Relaxed structures: P63/mmc Ti2AlC(0001) on Fd-3m ZnGa2O4(111)

8 cells of Ti2AlC(0001) on 2 of ZnGa2O4(111), with [11-20] along [1-10]; the film is strained by −3.6% and −3.6% in the plane and +1.9% along its normal. The learned potential PET-MAD placed the film on the substrate, for up to three pairs of terminations. DFT then relaxed up to 6 Å on each side of the interface, with the rest of the substrate held and the rest of the film rigid, and the same atoms of each slab alone.

The interface (16 Al, 16 C, 32 Ga, 64 O, 32 Ti and 16 Zn atoms), relaxed in r2SCAN+rVV10:
176
Lattice="-2.9424 5.0964 0 -8.8272 -5.0964 0 0 0 44.8" pbc="T T F"
Ga -5.886 3.393 6.589
Zn -5.973 -3.449 7.29
Zn -2.861 1.744 7.323
O -2.982 -0.127 7.434
O -4.54 2.577 7.442
O -7.248 2.604 7.451
O -7.443 -2.467 7.608
O -8.798 -0.116 7.61
O -10.18 -2.481 7.652
O -0.044 -0.025 7.742
O -5.845 0.022 7.758
Ga -8.789 -3.37 8.601
Ga -7.383 -0.867 8.582
Ga -10.254 -0.83 8.598
Ga -4.491 -0.826 8.785
Ga -5.906 1.618 8.786
Ga -4.317 4.302 8.814
O -2.935 -1.694 9.633
O -8.808 -1.688 9.739
O -7.503 -4.332 9.878
O -5.855 -1.556 9.915
O -7.217 0.804 9.916
O -4.504 0.796 9.893
O -1.366 0.766 9.917
O -2.961 3.531 9.918
Zn -5.932 -3.425 10.544
Zn -2.898 1.725 10.579
Ga -8.792 -5.076 11.12
Ga -5.921 -0.02 11.146
Zn -8.835 -1.703 11.667
Zn -2.934 -1.694 11.726
O -8.827 -3.553 12.396
O -10.433 -0.772 12.396
O -7.222 -0.772 12.396
O -4.548 -0.772 12.396
O -1.337 -0.772 12.396
O -5.885 1.544 12.396
O -5.885 -3.398 12.506
O -2.942 1.699 12.506
Ga -7.356 -4.247 13.543
Ga -5.885 -1.699 13.543
Ga -7.356 0.849 13.543
Ga -4.414 0.849 13.543
Ga -1.471 0.849 13.543
Ga -2.942 3.398 13.543
O -5.885 0 14.579
O 0 0 14.579
O -7.222 -2.626 14.689
O -4.548 -2.626 14.689
O -8.827 0.155 14.689
O -2.942 0.155 14.689
O -4.279 2.471 14.689
O -1.606 2.471 14.689
Zn -8.827 -1.699 15.344
Zn -2.942 -1.699 15.344
Ga -5.885 -3.398 15.945
Ga -2.942 1.699 15.945
Zn -5.885 0 16.546
Zn 0 0 16.546
O -7.222 -4.169 17.201
O -5.885 -1.854 17.201
O -7.49 0.927 17.201
O -4.279 0.927 17.201
O -1.605 0.927 17.201
O -2.942 3.243 17.201
O -8.827 -1.699 17.311
O -2.942 -1.699 17.311
Ga -7.356 -2.548 18.348
Ga -4.414 -2.548 18.348
Ga -8.827 0 18.348
Ga -2.942 0 18.348
Ga -4.414 2.548 18.348
Ga -1.471 2.548 18.348
O -5.885 -3.398 19.384
O -2.942 1.699 19.384
O -8.827 -3.243 19.494
O -10.164 -0.927 19.494
O -7.49 -0.927 19.494
O -4.279 -0.927 19.494
O -1.605 -0.927 19.494
O -5.885 1.854 19.494
Zn -5.885 0 19.958
Zn -8.823 -5.094 20.247
Ga -2.891 -1.669 20.703
Ga -8.935 -1.761 20.758
Zn -5.92 -3.418 21.322
Zn -2.907 1.72 21.347
O -4.253 -2.455 21.881
O -5.83 0.032 21.891
O -7.572 -2.537 21.992
O -8.926 -0.193 21.992
O -2.862 -0.143 22.024
O -4.498 2.69 22.024
O -10.179 -2.478 22.164
O -8.81 -5.087 22.288
Ga -7.316 -0.826 22.77
Ga -4.379 -0.855 22.961
Ga -5.873 1.732 22.961
Ga -1.451 -0.837 23.317
Ga -8.819 -3.402 23.374
Ga -10.298 -0.839 23.375
O -5.923 -1.584 23.883
O -7.276 0.76 23.883
O -4.636 0.721 24.056
O -2.975 -1.717 24.271
O -8.888 -1.734 24.441
O -7.43 -4.289 24.498
O -1.359 0.763 24.476
O -2.962 3.539 24.476
Zn -3.091 1.614 24.653
Zn -5.669 -3.272 24.805
Ga -6.097 -0.122 25.088
Ti -3.058 -1.765 26.454
Ti -8.756 -1.657 26.491
Ti -7.301 -4.215 26.582
Ti -1.544 0.847 26.567
Ti -2.982 3.337 26.567
Ti -4.446 0.832 26.824
Ti -5.92 -1.762 26.964
Ti -7.429 0.852 26.964
C -8.854 -3.408 27.7
C -10.322 -0.866 27.7
C -1.51 -0.871 27.686
C -4.416 -0.863 27.95
C -5.898 1.705 27.95
C -2.949 1.696 27.905
C -7.404 -0.876 28.023
C -5.951 -3.435 28.091
Ti -0.028 -0.015 28.925
Ti -10.295 -2.546 28.959
Ti -2.914 -0.026 29.031
Ti -4.423 2.587 29.031
Ti -7.467 -2.594 29.102
Ti -8.923 -0.072 29.102
Ti -4.406 -2.543 29.151
Ti -5.894 -0.005 29.164
Al -7.381 -4.26 31.369
Al -8.852 -1.711 31.369
Al -5.91 -1.711 31.369
Al -2.968 -1.711 31.369
Al -7.381 0.837 31.369
Al -4.439 0.837 31.369
Al -1.496 0.837 31.369
Al -2.968 3.385 31.369
Ti -7.376 -2.563 33.647
Ti -8.847 -0.014 33.647
Ti -5.905 -0.014 33.647
Ti -2.962 -0.014 33.647
Ti -7.376 2.534 33.647
Ti -4.434 2.534 33.647
Ti -1.491 2.534 33.647
Ti -2.962 5.082 33.647
C -8.847 -3.413 34.826
C -10.318 -0.865 34.826
C -7.376 -0.865 34.826
C -4.433 -0.865 34.826
C -8.847 1.683 34.826
C -5.904 1.683 34.826
C -2.962 1.683 34.826
C -4.433 4.231 34.826
Ti -8.847 -1.713 36.012
Ti -5.905 -1.713 36.012
Ti -10.318 0.835 36.012
Ti -7.376 0.835 36.012
Ti -4.434 0.835 36.012
Ti -1.491 0.835 36.012
Ti -5.905 3.384 36.012
Ti -2.962 3.384 36.012
Al -7.372 -2.56 38.278
Al -8.843 -0.011 38.278
Al -5.901 -0.011 38.278
Al -2.959 -0.011 38.278
Al -7.372 2.537 38.278
Al -4.43 2.537 38.278
Al -1.487 2.537 38.278
Al -2.958 5.085 38.278

The strained slab of P63/mmc Ti2AlC(0001) alone (16 Al, 16 C and 32 Ti atoms), relaxed in r2SCAN+rVV10:
64
Lattice="-2.9424 5.0964 0 -8.8272 -5.0964 0 0 0 25.6" pbc="T T F"
Ti -7.39 -4.263 7.01
Ti -8.861 -1.715 7.01
Ti -5.919 -1.715 7.01
Ti -2.977 -1.715 7.01
Ti -7.39 0.833 7.01
Ti -4.448 0.833 7.01
Ti -1.506 0.833 7.01
Ti -2.977 3.381 7.01
C -8.862 -3.414 8.181
C -5.92 -3.414 8.181
C -10.333 -0.866 8.181
C -7.391 -0.866 8.181
C -4.449 -0.866 8.181
C -1.506 -0.866 8.181
C -5.92 1.682 8.181
C -2.977 1.682 8.181
Ti -7.391 -2.565 9.373
Ti -4.449 -2.565 9.373
Ti -8.863 -0.017 9.373
Ti -5.92 -0.017 9.373
Ti -2.978 -0.017 9.373
Ti -0.035 -0.017 9.373
Ti -4.449 2.531 9.373
Ti -1.507 2.532 9.373
Al -7.394 -4.263 11.665
Al -8.865 -1.714 11.665
Al -5.923 -1.714 11.665
Al -2.98 -1.714 11.665
Al -7.394 0.834 11.665
Al -4.452 0.834 11.665
Al -1.509 0.834 11.665
Al -2.98 3.382 11.665
Ti -7.389 -2.566 13.944
Ti -4.446 -2.566 13.944
Ti -8.86 -0.017 13.944
Ti -5.918 -0.017 13.944
Ti -2.975 -0.017 13.944
Ti -0.033 -0.017 13.944
Ti -4.446 2.531 13.944
Ti -1.504 2.531 13.944
C -8.86 -3.416 15.122
C -5.917 -3.416 15.122
C -10.331 -0.868 15.122
C -7.388 -0.868 15.122
C -4.446 -0.868 15.122
C -1.504 -0.868 15.122
C -5.917 1.68 15.122
C -2.975 1.68 15.122
Ti -7.389 -4.264 16.308
Ti -8.86 -1.716 16.308
Ti -5.918 -1.716 16.308
Ti -2.975 -1.716 16.308
Ti -7.389 0.832 16.308
Ti -4.446 0.832 16.308
Ti -1.504 0.832 16.308
Ti -2.975 3.381 16.308
Al -7.385 -2.563 18.574
Al -4.442 -2.562 18.574
Al -8.856 -0.014 18.574
Al -5.914 -0.014 18.574
Al -2.971 -0.014 18.574
Al -0.029 -0.014 18.574
Al -4.443 2.534 18.574
Al -1.5 2.534 18.574
